Relaxed structures: Pm-3m YB6(110) on P-3m1 La2O2S(01-11)

4 cells of YB6(110) on 3 of La2O2S(01-11), with [001] along [1-213]; the film is strained by +4.4% and −4.5% in the plane and −0.5% along its normal. The learned potential PET-MAD placed the film on the substrate, for up to three pairs of terminations. DFT then relaxed up to 6 Å on each side of the interface, with the rest of the substrate held and the rest of the film rigid, and the same atoms of each slab alone.

The interface (96 B, 36 La, 36 O, 18 S and 16 Y atoms), relaxed in r2SCAN+rVV10:
202
Lattice="-2.0212 7.7653 0 -12.1272 0 0 0 0 43.2" pbc="T T F"
O -12.13 3.503 7.228
O -8.088 3.503 7.228
O -4.046 3.503 7.228
S -12.13 0.064 7.812
S -8.087 0.064 7.812
S -4.045 0.064 7.812
La -10.111 2.421 7.761
La -6.069 2.421 7.761
La -2.027 2.421 7.761
La -12.13 5.593 8.178
La -8.087 5.593 8.178
La -4.045 5.593 8.178
O -10.107 4.558 8.929
O -6.064 4.558 8.929
O -2.022 4.558 8.929
O -10.108 1.907 10.1
O -6.065 1.907 10.1
O -2.023 1.907 10.1
La -12.13 0.809 10.831
La -8.088 0.809 10.831
La -4.045 0.809 10.831
S -12.13 6.313 11.039
S -8.087 6.313 11.039
S -4.045 6.313 11.039
La -10.107 4.046 11.228
La -6.065 4.046 11.228
La -2.022 4.046 11.228
O -12.127 2.962 11.938
O -8.085 2.962 11.938
O -4.042 2.962 11.938
O -12.127 0.321 13.219
O -8.085 0.321 13.219
O -4.042 0.321 13.219
La -12.127 6.994 13.975
La -8.085 6.994 13.975
La -4.042 6.994 13.975
S -10.106 4.735 14.141
S -6.064 4.735 14.141
S -2.021 4.735 14.141
La -12.127 2.476 14.308
La -8.085 2.476 14.308
La -4.042 2.476 14.308
O -10.106 1.384 15.063
O -6.064 1.384 15.063
O -2.021 1.384 15.063
O -12.127 6.508 16.344
O -8.085 6.508 16.344
O -4.042 6.508 16.344
La -10.106 5.415 17.1
La -6.064 5.415 17.1
La -2.021 5.415 17.1
S -12.127 3.157 17.266
S -8.085 3.157 17.266
S -4.042 3.157 17.266
La -10.106 0.898 17.433
La -6.064 0.898 17.433
La -2.021 0.898 17.433
O -10.106 7.571 18.188
O -6.064 7.571 18.188
O -2.021 7.571 18.188
O -10.111 4.935 19.461
O -6.066 4.926 19.48
O -2.002 4.937 19.457
La -12.124 3.809 20.233
La -8.078 3.839 20.248
La -4.04 3.842 20.236
S -10.09 1.569 20.433
S -6.095 1.573 20.407
S -2 1.589 20.449
La -10.127 7.077 20.533
La -6.048 7.106 20.548
La -2.003 7.065 20.549
O -12.121 5.98 21.3
O -8.14 6.026 21.317
O -3.982 6.021 21.285
O -12.057 3.252 22.572
O -4.149 3.348 22.552
O -8.037 3.38 22.59
S -4.045 0.031 23.297
La -10.106 2.274 23.379
La -6.019 2.279 23.364
La -2.078 2.307 23.458
La -8.035 5.645 23.632
La -12.169 5.448 23.655
La -4.015 5.543 23.683
S -8.196 0.073 23.79
S -11.967 0.029 23.86
O -2.039 4.488 23.946
O -9.983 4.544 24.174
O -6.113 4.528 24.347
B -9.218 0.092 25.508
B -12.866 7.646 25.515
B -10.222 4.272 25.567
B -6.044 5.154 25.648
B -3.774 2.346 25.944
B -5.141 1.8 26.024
B -11.573 3.587 25.993
B -4.883 6.107 26.146
B -8.11 0.53 26.747
B -6.465 1.172 26.716
B -9.037 4.586 26.733
B -2.439 2.744 26.765
B -12.87 3.174 26.813
B -7.312 4.942 26.755
B -3.522 6.598 26.816
B -13.912 7.153 26.766
Y -3.734 0.294 27.64
Y -10.598 1.739 27.57
B -7.663 2.005 27.616
B -7.964 3.583 27.636
Y -11.574 5.747 27.593
B -2.27 5.693 27.628
B -8.445 5.955 27.608
B -8.839 7.508 27.613
B -0.957 0.228 27.697
B -1.309 1.789 27.691
Y -4.675 4.083 27.746
B -1.916 4.124 27.675
B -8.052 0.574 28.504
B -6.423 1.19 28.499
B -9.046 4.58 28.496
B -7.344 5.002 28.504
B -13.893 7.092 28.527
B -2.462 2.713 28.567
B -12.927 3.181 28.576
B -3.427 6.569 28.578
B -5.285 1.681 29.639
B -10.152 4.152 29.645
B -6.245 5.521 29.643
B -9.128 0.204 29.668
B -3.596 2.217 29.657
B -11.799 3.605 29.667
B -4.571 6.088 29.675
B -12.809 7.494 29.663
B -4.08 0.777 30.511
Y -1.099 0.993 30.515
B -10.296 1.145 30.523
B -10.62 2.719 30.526
Y -7.743 2.85 30.518
B -4.771 3.085 30.541
B -5.065 4.66 30.543
Y -2.085 4.913 30.531
B -11.328 5.024 30.543
B -11.656 6.588 30.55
Y -8.699 6.742 30.526
B -5.784 6.964 30.512
B -9.136 0.253 31.399
B -5.249 1.664 31.397
B -3.577 2.194 31.399
B -11.818 3.606 31.397
B -10.146 4.136 31.399
B -6.26 5.547 31.397
B -4.588 6.077 31.399
B -12.829 7.488 31.397
B -8.033 0.7 32.5
B -6.349 1.216 32.503
B -2.474 2.641 32.5
B -12.918 3.157 32.503
B -9.043 4.582 32.5
B -7.359 5.099 32.503
B -3.485 6.524 32.5
B -13.928 7.04 32.503
B -0.966 0.17 33.344
B -1.29 1.745 33.343
B -7.535 2.111 33.344
B -7.859 3.687 33.343
B -1.977 4.052 33.344
B -2.301 5.628 33.343
B -8.546 5.994 33.344
B -8.87 7.569 33.343
Y -10.473 1.92 33.456
Y -4.914 3.861 33.456
Y -11.483 5.802 33.456
Y -5.925 7.743 33.456
B -8.055 0.705 34.252
B -6.334 1.211 34.255
B -2.497 2.647 34.252
B -12.903 3.152 34.255
B -9.066 4.588 34.252
B -7.344 5.093 34.255
B -3.507 6.529 34.252
B -13.913 7.035 34.255
B -9.106 0.25 35.456
B -5.287 1.662 35.464
B -3.547 2.192 35.456
B -11.856 3.604 35.464
B -10.116 4.133 35.456
B -6.298 5.545 35.464
B -4.558 6.074 35.456
B -12.867 7.486 35.464
Y -1.137 0.959 35.797
Y -7.706 2.9 35.797
Y -2.148 4.841 35.797
Y -8.717 6.783 35.797
B -3.954 0.753 36.086
B -10.436 1.162 36.088
B -10.523 2.695 36.086
B -4.878 3.103 36.088
B -4.965 4.636 36.086
B -11.447 5.044 36.088
B -11.534 6.577 36.086
B -5.888 6.986 36.088

The strained slab of Pm-3m YB6(110) alone (96 B and 16 Y atoms), relaxed in r2SCAN+rVV10:
112
Lattice="-2.0212 7.7653 0 -12.1272 0 0 0 0 24" pbc="T T F"
B -9.32 0.239 6.889
B -5.164 1.692 6.886
B -3.762 2.181 6.889
B -11.733 3.631 6.886
B -10.331 4.121 6.889
B -6.175 5.574 6.886
B -4.773 6.064 6.888
B -12.743 7.514 6.886
B -8.068 0.707 7.755
B -6.414 1.219 7.755
B -2.51 2.648 7.755
B -0.855 3.159 7.754
B -9.078 4.59 7.755
B -7.424 5.101 7.755
B -3.52 6.531 7.755
B -1.866 7.042 7.754
Y -10.531 1.934 8.499
Y -4.969 3.879 8.498
Y -11.542 5.817 8.499
Y -5.982 7.761 8.498
B -1.012 0.175 8.658
B -1.346 1.746 8.658
B -7.581 2.117 8.659
B -7.915 3.688 8.658
B -2.022 4.058 8.658
B -2.357 5.628 8.658
B -8.591 6 8.658
B -8.925 7.57 8.658
B -8.072 0.704 9.531
B -6.402 1.215 9.529
B -2.514 2.646 9.531
B -0.844 3.156 9.529
B -9.083 4.587 9.531
B -7.412 5.098 9.529
B -3.525 6.529 9.531
B -1.854 7.039 9.529
B -9.185 0.255 10.653
B -5.29 1.67 10.656
B -3.627 2.196 10.653
B -11.859 3.611 10.656
B -10.196 4.138 10.653
B -6.301 5.552 10.656
B -4.638 6.079 10.653
B -12.87 7.493 10.656
B -4.111 0.778 11.524
Y -1.228 0.867 11.473
B -10.361 1.147 11.527
B -10.679 2.719 11.524
Y -7.796 2.812 11.471
B -4.802 3.088 11.527
B -5.121 4.66 11.525
Y -2.239 4.75 11.473
B -11.371 5.03 11.527
B -11.69 6.602 11.525
Y -8.806 6.693 11.472
B -5.813 6.971 11.527
B -9.181 0.253 12.395
B -5.295 1.665 12.393
B -3.623 2.195 12.395
B -11.864 3.606 12.393
B -10.192 4.136 12.395
B -6.305 5.548 12.393
B -4.634 6.077 12.395
B -12.874 7.489 12.393
B -8.078 0.7 13.496
B -6.394 1.216 13.499
B -2.52 2.642 13.496
B -0.836 3.158 13.499
B -9.089 4.583 13.496
B -7.405 5.099 13.499
B -3.531 6.524 13.496
B -1.847 7.04 13.499
B -1.012 0.17 14.34
B -1.336 1.746 14.338
B -7.581 2.111 14.34
B -7.905 3.687 14.338
B -2.023 4.053 14.34
B -2.346 5.629 14.338
B -8.592 5.994 14.34
B -8.915 7.57 14.338
Y -10.518 1.92 14.452
Y -4.96 3.861 14.452
Y -11.529 5.803 14.452
Y -5.971 7.744 14.452
B -8.101 0.706 15.248
B -2.542 2.647 15.248
B -9.111 4.588 15.248
B -3.553 6.53 15.248
B -6.38 1.211 15.251
B -0.821 3.152 15.251
B -7.39 5.094 15.251
B -1.832 7.035 15.251
B -9.151 0.251 16.451
B -5.333 1.663 16.46
B -3.593 2.192 16.451
B -11.902 3.604 16.46
B -10.162 4.134 16.451
B -6.343 5.545 16.46
B -4.604 6.075 16.451
B -12.912 7.487 16.46
Y -1.183 0.959 16.792
Y -7.752 2.901 16.792
Y -2.193 4.842 16.792
Y -8.762 6.783 16.792
B -4 0.754 17.081
B -10.482 1.162 17.084
B -10.569 2.695 17.081
B -4.923 3.104 17.084
B -5.01 4.636 17.081
B -11.492 5.045 17.084
B -11.579 6.578 17.081
B -5.934 6.986 17.084

The interface (96 B, 36 La, 36 O, 18 S and 16 Y atoms), relaxed in r2SCAN+rVV10:
202
Lattice="-2.0212 7.7653 0 -12.1272 0 0 0 0 43.2" pbc="T T F"
O -12.13 3.503 6.997
O -8.088 3.503 6.997
O -4.046 3.503 6.997
La -10.111 2.421 7.53
La -6.069 2.421 7.53
La -2.027 2.421 7.53
S -12.13 0.064 7.58
S -8.087 0.064 7.58
S -4.045 0.064 7.58
La -12.13 5.593 7.947
La -8.087 5.593 7.947
La -4.045 5.593 7.947
O -10.107 4.558 8.697
O -6.064 4.558 8.697
O -2.022 4.558 8.697
O -10.108 1.907 9.869
O -6.065 1.907 9.869
O -2.023 1.907 9.869
La -12.13 0.809 10.599
La -8.088 0.809 10.599
La -4.045 0.809 10.599
S -12.13 6.313 10.808
S -8.087 6.313 10.808
S -4.045 6.313 10.808
La -10.107 4.046 10.996
La -6.065 4.046 10.996
La -2.022 4.046 10.996
O -12.127 2.962 11.707
O -8.085 2.962 11.707
O -4.042 2.962 11.707
O -12.127 0.321 12.988
O -8.085 0.321 12.988
O -4.042 0.321 12.988
La -12.127 6.994 13.743
La -8.085 6.994 13.743
La -4.042 6.994 13.743
S -10.106 4.735 13.91
S -6.064 4.735 13.91
S -2.021 4.735 13.91
La -12.127 2.476 14.076
La -8.085 2.476 14.076
La -4.042 2.476 14.076
O -10.106 1.384 14.832
O -6.064 1.384 14.832
O -2.021 1.384 14.832
O -12.127 6.508 16.113
O -8.085 6.508 16.113
O -4.042 6.508 16.113
La -10.106 5.415 16.868
La -6.064 5.415 16.868
La -2.021 5.415 16.868
S -12.127 3.157 17.035
S -8.085 3.157 17.035
S -4.042 3.157 17.035
La -10.106 0.898 17.201
La -6.064 0.898 17.201
La -2.021 0.898 17.201
O -10.106 7.571 17.957
O -6.064 7.571 17.957
O -2.021 7.571 17.957
O -10.137 4.908 19.214
O -6.02 4.94 19.242
O -2.044 4.957 19.264
La -8.083 3.825 19.929
La -12.15 3.828 20.008
S -10.132 1.563 20.132
S -6.027 1.601 20.137
La -4.03 3.886 20.062
S -2.04 1.6 20.263
La -10.097 7.078 20.284
La -6.055 7.084 20.366
La -2.054 7.091 20.384
O -8.087 5.947 21.011
O -12.142 6.004 21.085
O -4.04 6.036 21.187
O -8.084 3.296 22.23
O -12.096 3.346 22.363
O -4.034 3.413 22.471
La -10.062 2.093 23.025
La -6.077 2.241 22.997
S -7.999 -0.001 23.085
La -2.082 2.442 23.268
S -6.286 7.73 23.327
La -8.118 5.415 23.359
La -11.929 5.509 23.395
S -12.148 0.167 23.596
La -4.12 5.622 23.727
O -9.992 4.157 24.115
O -6.22 4.303 24.148
O -1.836 4.72 24.112
B -9.734 3.7 25.497
B -9.467 2.058 25.978
B -2.956 1.446 26.096
B -10.464 5.999 26.192
B -10.43 7.576 26.184
B -4.656 7.734 26.153
Y -12.367 1.385 26.317
Y -6.381 3.9 26.338
Y -1.502 5.239 26.339
Y -7.475 7.737 26.33
B -3.732 3.848 26.381
B -4.087 5.289 26.501
B -9.088 4.932 26.635
B -8.042 1.31 26.709
B -4.231 2.329 26.682
B -2.472 2.867 26.75
B -10.862 4.484 26.715
B -5.277 6.356 26.791
B -3.523 6.787 26.829
B -9.773 0.715 26.859
B -8.052 5.333 27.936
B -10.821 0.02 27.998
B -6.99 1.622 27.975
B -5.256 2.006 27.995
B -1.433 3.27 28.021
B -11.839 3.875 27.954
B -6.359 5.981 28.011
B -2.438 7.216 28.025
Y -9.294 2.878 28.742
Y -2.812 0.785 28.795
Y -10.566 6.415 28.752
B -5.874 0.618 28.852
B -12.031 0.869 28.894
B -12.318 2.449 28.871
B -6.405 2.964 28.894
B -6.805 4.525 28.874
B -13.058 4.74 28.864
B -13.36 6.331 28.871
B -7.603 6.796 28.854
Y -3.908 4.608 29.026
B -6.983 1.542 29.74
B -11.857 3.882 29.732
B -8.036 5.359 29.723
B -5.301 1.991 29.758
B -1.375 3.342 29.769
B -6.395 5.938 29.759
B -2.398 7.233 29.773
B -12.875 7.757 29.754
B -9.744 0.48 30.854
B -8.09 1.035 30.852
B -4.188 2.416 30.865
B -2.512 2.935 30.87
B -10.767 4.364 30.856
B -9.111 4.886 30.855
B -5.239 6.327 30.863
B -3.545 6.824 30.858
B -3.017 1.532 31.73
B -9.269 1.902 31.733
B -9.586 3.474 31.73
B -3.711 3.844 31.733
B -4.028 5.415 31.73
B -10.28 5.785 31.733
B -10.597 7.356 31.73
B -4.722 7.726 31.733
Y -12.202 1.728 31.899
Y -6.643 3.669 31.899
Y -13.212 5.61 31.899
Y -7.654 7.552 31.899
B -9.755 0.482 32.602
B -8.088 1.013 32.6
B -4.197 2.424 32.602
B -2.53 2.954 32.6
B -10.766 4.365 32.602
B -9.099 4.896 32.6
B -5.207 6.306 32.602
B -3.54 6.837 32.6
B -10.872 0.028 33.708
B -6.969 1.466 33.704
B -5.313 1.97 33.708
B -1.411 3.407 33.704
B -11.882 3.911 33.708
B -7.98 5.349 33.704
B -6.324 5.852 33.708
B -2.422 7.29 33.704
B -5.807 0.562 34.581
B -12.038 0.93 34.587
B -12.376 2.504 34.581
B -6.48 2.871 34.587
B -6.817 4.445 34.581
B -13.049 4.812 34.587
B -13.386 6.386 34.581
B -7.49 6.754 34.587
Y -2.871 0.729 34.728
Y -9.44 2.67 34.728
Y -3.882 4.611 34.728
Y -10.451 6.553 34.728
B -10.884 0.019 35.504
B -6.961 1.47 35.501
B -5.325 1.96 35.504
B -1.403 3.411 35.501
B -11.895 3.901 35.504
B -7.972 5.352 35.501
B -6.336 5.842 35.504
B -2.414 7.294 35.501
B -9.615 0.491 36.343
B -8.226 0.983 36.336
B -4.057 2.433 36.343
B -2.668 2.924 36.336
B -10.626 4.374 36.343
B -9.237 4.866 36.336
B -5.068 6.315 36.343
B -3.679 6.807 36.336

The strained slab of Pm-3m YB6(110) alone (96 B and 16 Y atoms), relaxed in r2SCAN+rVV10:
112
Lattice="-2.0212 7.7653 0 -12.1272 0 0 0 0 24" pbc="T T F"
B -9.587 2.002 6.839
B -9.376 3.594 6.836
B -10.511 5.875 6.854
B -10.477 7.491 6.851
B -2.742 0.12 6.998
B -3.089 1.583 6.999
B -3.736 4.004 7
B -4.083 5.468 6.993
Y -5.465 0.087 7.197
Y -12.506 1.587 7.191
Y -6.439 3.998 7.191
Y -13.483 5.495 7.198
B -4.29 2.554 7.542
B -2.534 3.033 7.541
B -5.297 6.429 7.534
B -3.546 6.922 7.532
B -9.87 0.597 7.579
B -8.13 1.118 7.6
B -10.828 4.481 7.604
B -9.086 5.001 7.57
B -10.907 0.069 8.781
B -7.058 1.643 8.779
B -5.32 2.176 8.815
B -1.504 3.41 8.815
B -11.895 3.946 8.782
B -8.045 5.519 8.775
B -6.319 6.06 8.82
B -2.526 7.29 8.82
Y -9.474 2.787 9.516
Y -10.476 6.678 9.551
B -5.856 0.744 9.662
Y -2.913 0.849 9.657
B -12.103 0.957 9.672
B -12.412 2.537 9.675
B -6.54 3.049 9.675
B -6.851 4.628 9.669
Y -3.914 4.74 9.656
B -13.099 4.842 9.665
B -13.425 6.42 9.672
B -7.549 6.931 9.672
B -10.915 0.092 10.544
B -7.035 1.612 10.544
B -11.921 3.973 10.546
B -8.041 5.492 10.541
B -5.389 2.135 10.57
B -1.439 3.449 10.569
B -6.397 6.023 10.575
B -2.453 7.327 10.574
B -9.803 0.58 11.645
B -8.143 1.117 11.644
B -10.811 4.463 11.645
B -9.151 4.999 11.643
B -4.25 2.536 11.66
B -2.576 3.043 11.658
B -5.261 6.421 11.663
B -3.587 6.924 11.661
B -2.748 0.062 12.524
B -3.065 1.633 12.521
B -9.317 2.003 12.524
B -9.634 3.575 12.521
B -3.759 3.945 12.524
B -4.076 5.516 12.521
B -10.328 5.886 12.524
B -10.645 7.457 12.521
Y -12.25 1.829 12.69
Y -6.691 3.77 12.69
Y -13.26 5.711 12.69
Y -7.702 7.653 12.69
B -9.803 0.583 13.393
B -8.136 1.114 13.391
B -4.245 2.525 13.393
B -2.578 3.055 13.391
B -10.814 4.466 13.393
B -9.147 4.997 13.391
B -5.255 6.407 13.393
B -3.588 6.938 13.391
B -10.919 0.129 14.499
B -7.017 1.567 14.495
B -5.361 2.071 14.499
B -1.459 3.508 14.495
B -11.93 4.012 14.499
B -8.028 5.45 14.495
B -6.372 5.953 14.499
B -2.47 7.391 14.495
B -5.855 0.663 15.372
B -12.086 1.031 15.378
B -12.424 2.605 15.372
B -6.528 2.972 15.378
B -6.865 4.546 15.372
B -13.097 4.913 15.378
B -13.434 6.487 15.372
B -7.538 6.855 15.378
Y -2.919 0.83 15.519
Y -9.488 2.771 15.519
Y -3.93 4.712 15.519
Y -10.498 6.654 15.519
B -10.932 0.12 16.295
B -7.009 1.571 16.292
B -5.373 2.061 16.295
B -1.451 3.512 16.292
B -11.942 4.002 16.295
B -8.02 5.453 16.292
B -6.384 5.943 16.295
B -2.462 7.395 16.292
B -9.663 0.592 17.134
B -8.274 1.084 17.127
B -4.105 2.534 17.134
B -2.716 3.025 17.127
B -10.674 4.475 17.134
B -9.285 4.967 17.127
B -5.116 6.416 17.134
B -3.726 6.908 17.127
